Relaxed structures: I-4 ZnAl2Te4(001) on P42/mnm GeO2(110)

2 cells of ZnAl2Te4(001) on 4 of GeO2(110), with [100] along [1-10]; the film is strained by +3.6% and −4.2% in the plane and +0.7% along its normal. The learned potential PET-MAD placed the film on the substrate, for up to three pairs of terminations. DFT then relaxed up to 6 Å on each side of the interface, with the rest of the substrate held and the rest of the film rigid, and the same atoms of each slab alone.

The interface (16 Al, 48 Ge, 96 O, 32 Te and 8 Zn atoms), relaxed in r2SCAN+rVV10:
200
Lattice="0 6.2219 0 -11.5011 0 0 0 0 56" pbc="T T F"
O -8.629 0.003 6.938
O -5.753 0.003 6.938
O -2.878 0.003 6.938
O -0.003 0.003 6.938
O -10.064 1.957 8.036
O -7.189 1.957 8.036
O -4.314 1.957 8.036
O -1.438 1.957 8.036
O -10.065 4.259 8.027
O -7.19 4.259 8.027
O -4.315 4.259 8.027
O -1.44 4.259 8.027
Ge -10.066 6.22 8.012
Ge -7.191 6.22 8.012
Ge -4.315 6.22 8.012
Ge -1.44 6.22 8.012
Ge -8.627 3.109 8.323
Ge -5.752 3.109 8.323
Ge -2.877 3.109 8.323
Ge -0.002 3.109 8.323
O -8.625 6.217 9.378
O -5.75 6.217 9.378
O -2.875 6.217 9.378
O 0 6.217 9.378
O -8.626 3.111 10.12
O -5.751 3.111 10.12
O -2.876 3.111 10.12
O -0.001 3.111 10.12
O -10.064 1.223 11.304
O -7.189 1.223 11.304
O -4.313 1.223 11.304
O -1.438 1.223 11.304
O -10.063 4.997 11.308
O -7.188 4.997 11.308
O -4.313 4.997 11.308
O -1.438 4.997 11.308
Ge -8.626 6.221 11.25
Ge -5.751 6.221 11.25
Ge -2.876 6.221 11.25
Ge 0 6.221 11.25
Ge -10.064 3.11 11.359
Ge -7.188 3.11 11.359
Ge -4.313 3.11 11.359
Ge -1.438 3.11 11.359
O -8.626 3.111 12.516
O -5.751 3.111 12.516
O -2.875 3.111 12.516
O 0 3.111 12.516
O -8.626 0 13.206
O -5.751 0 13.206
O -2.875 0 13.206
O 0 0 13.206
Ge -10.063 0 14.416
Ge -7.188 0 14.416
Ge -4.313 0 14.416
Ge -1.438 0 14.416
O -10.063 1.901 14.416
O -7.188 1.901 14.416
O -4.313 1.901 14.416
O -1.438 1.901 14.416
Ge -8.626 3.111 14.416
Ge -5.751 3.111 14.416
Ge -2.875 3.111 14.416
Ge 0 3.111 14.416
O -10.063 4.321 14.416
O -7.188 4.321 14.416
O -4.313 4.321 14.416
O -1.438 4.321 14.416
O -8.626 0 15.627
O -5.751 0 15.627
O -2.875 0 15.627
O 0 0 15.627
O -8.626 3.111 16.317
O -5.751 3.111 16.317
O -2.875 3.111 16.317
O 0 3.111 16.317
Ge -8.626 0 17.527
Ge -5.751 0 17.527
Ge -2.875 0 17.527
Ge 0 0 17.527
O -10.063 1.21 17.527
O -7.188 1.21 17.527
O -4.313 1.21 17.527
O -1.438 1.21 17.527
Ge -10.063 3.111 17.527
Ge -7.188 3.111 17.527
Ge -4.313 3.111 17.527
Ge -1.438 3.111 17.527
O -10.063 5.012 17.527
O -7.188 5.012 17.527
O -4.313 5.012 17.527
O -1.438 5.012 17.527
O -8.626 3.111 18.738
O -5.751 3.111 18.738
O -2.875 3.111 18.738
O 0 3.111 18.738
O -8.626 0 19.428
O -5.751 0 19.428
O -2.875 0 19.428
O 0 0 19.428
Ge -10.056 0 20.596
Ge -7.188 0 20.613
Ge -4.32 -0.001 20.596
Ge -1.438 0 20.588
O -10.066 1.889 20.641
O -4.313 1.888 20.647
Ge -11.489 3.11 20.645
Ge -2.892 3.111 20.643
O -10.068 4.334 20.642
O -7.188 4.334 20.647
O -4.315 4.332 20.641
O -7.193 1.888 20.652
O -1.441 1.9 20.666
Ge -8.625 3.113 20.699
Ge -5.756 3.108 20.7
O -1.44 4.322 20.664
O -2.877 0.011 21.82
O -11.498 6.213 21.82
O -8.637 0.006 21.852
O -5.738 6.22 21.852
O -11.475 3.111 22.573
O -8.638 3.114 22.573
O -5.743 3.1 22.578
O -2.911 3.11 22.563
Ge -2.873 0.009 23.622
Ge -11.498 6.214 23.622
Ge -8.624 0.012 23.682
Ge -1.445 3.111 23.679
Ge -5.75 6.21 23.682
O -1.418 1.168 23.837
O -1.45 5.054 23.839
O -10.108 1.181 23.925
O -7.178 1.172 23.909
O -4.286 1.175 23.918
Ge -10.039 3.116 23.924
Ge -7.192 3.111 23.95
Ge -4.337 3.106 23.924
O -10.089 5.047 23.921
O -4.265 5.043 23.925
O -7.196 5.051 23.911
O -2.722 3.034 25.039
O -8.647 3.068 25.027
O -5.733 3.155 25.02
O -0.16 3.196 25.028
Al -1.436 3.114 26.39
Te -11.44 1.406 27.703
Te -5.93 1.628 27.688
Te -8.434 4.598 27.677
Te -2.926 4.825 27.702
Zn -4.425 3.049 29.233
Zn -9.934 3.178 29.231
Al -7.179 6.22 29.276
Al -1.43 0.003 29.358
Te -8.532 1.612 30.883
Te -2.777 1.664 30.859
Te -5.823 4.613 30.887
Te -0.079 4.565 30.858
Al -10.053 0.003 32.255
Al -4.302 0.003 32.255
Te -5.83 1.63 33.658
Te -0.08 1.63 33.658
Te -8.526 4.593 33.656
Te -2.775 4.593 33.656
Al -10.057 3.114 35.214
Al -4.307 3.114 35.214
Zn -7.178 0.001 35.255
Zn -1.428 0.001 35.255
Te -8.723 1.51 36.809
Te -2.972 1.51 36.809
Te -11.383 4.72 36.812
Te -5.632 4.72 36.812
Al -7.178 3.114 38.216
Al -1.427 3.114 38.216
Te -11.401 1.482 39.617
Te -5.651 1.482 39.617
Te -8.706 4.741 39.619
Te -2.955 4.741 39.619
Al -7.182 0.003 41.175
Al -1.431 0.003 41.175
Zn -10.053 3.112 41.216
Zn -4.303 3.112 41.216
Te -8.507 1.609 42.773
Te -2.757 1.609 42.773
Te -5.848 4.621 42.77
Te -0.097 4.621 42.77
Al -10.053 0.003 44.177
Al -4.302 0.003 44.177
Te -0.149 1.573 45.52
Te -2.711 4.649 45.524
Te -5.805 1.772 45.563
Te -8.557 4.448 45.563
Zn -7.178 0.001 47.078
Al -10.356 3.114 47.193
Al -4.016 3.11 47.192
Zn -1.429 0 47.334
Al -7.183 3.113 47.599
Te -8.787 1.441 48.649
Te -5.58 4.777 48.654
Te -2.923 1.531 48.813
Te -11.433 4.698 48.822

The strained slab of I-4 ZnAl2Te4(001) alone (16 Al, 32 Te and 8 Zn atoms), relaxed in r2SCAN+rVV10:
56
Lattice="0 6.2219 0 -11.5011 0 0 0 0 34.56" pbc="T T F"
Te -11.191 1.516 6.738
Te -6.097 1.539 6.683
Te -2.416 4.681 6.724
Te -8.942 4.766 6.681
Zn -8.595 2.312 7.422
Al -11.4 3.979 7.466
Zn -4.36 3.065 8.134
Al -1.41 0.232 8.368
Al -7.245 6.113 8.369
Te -5.763 4.552 9.844
Te -2.853 1.741 9.892
Te -8.419 1.569 10.004
Te -0.232 4.706 9.993
Al -10.044 0.009 11.303
Al -4.293 0.009 11.303
Te -5.822 1.636 12.706
Te -0.071 1.636 12.706
Te -8.517 4.599 12.704
Te -2.766 4.599 12.704
Zn -7.169 0.007 14.303
Zn -1.419 0.007 14.303
Al -10.049 3.12 14.262
Al -4.298 3.12 14.262
Te -8.714 1.516 15.857
Te -2.963 1.516 15.857
Te -11.374 4.726 15.86
Te -5.623 4.726 15.86
Al -7.169 3.12 17.264
Al -1.418 3.12 17.264
Te -11.392 1.488 18.665
Te -5.642 1.488 18.665
Te -8.697 4.747 18.667
Te -2.946 4.747 18.667
Al -7.173 0.009 20.222
Al -1.423 0.009 20.222
Zn -10.045 3.118 20.264
Zn -4.294 3.118 20.264
Te -8.498 1.615 21.821
Te -2.748 1.615 21.821
Te -5.839 4.627 21.817
Te -0.088 4.627 21.817
Al -10.044 0.009 23.224
Al -4.293 0.009 23.224
Te -0.14 1.579 24.567
Te -5.796 1.778 24.611
Te -8.548 4.454 24.611
Te -2.702 4.655 24.572
Zn -7.169 0.007 26.125
Al -10.347 3.12 26.241
Al -4.008 3.116 26.24
Zn -1.421 0.006 26.382
Al -7.175 3.119 26.647
Te -8.778 1.447 27.697
Te -5.571 4.783 27.702
Te -2.915 1.537 27.861
Te -11.424 4.704 27.87
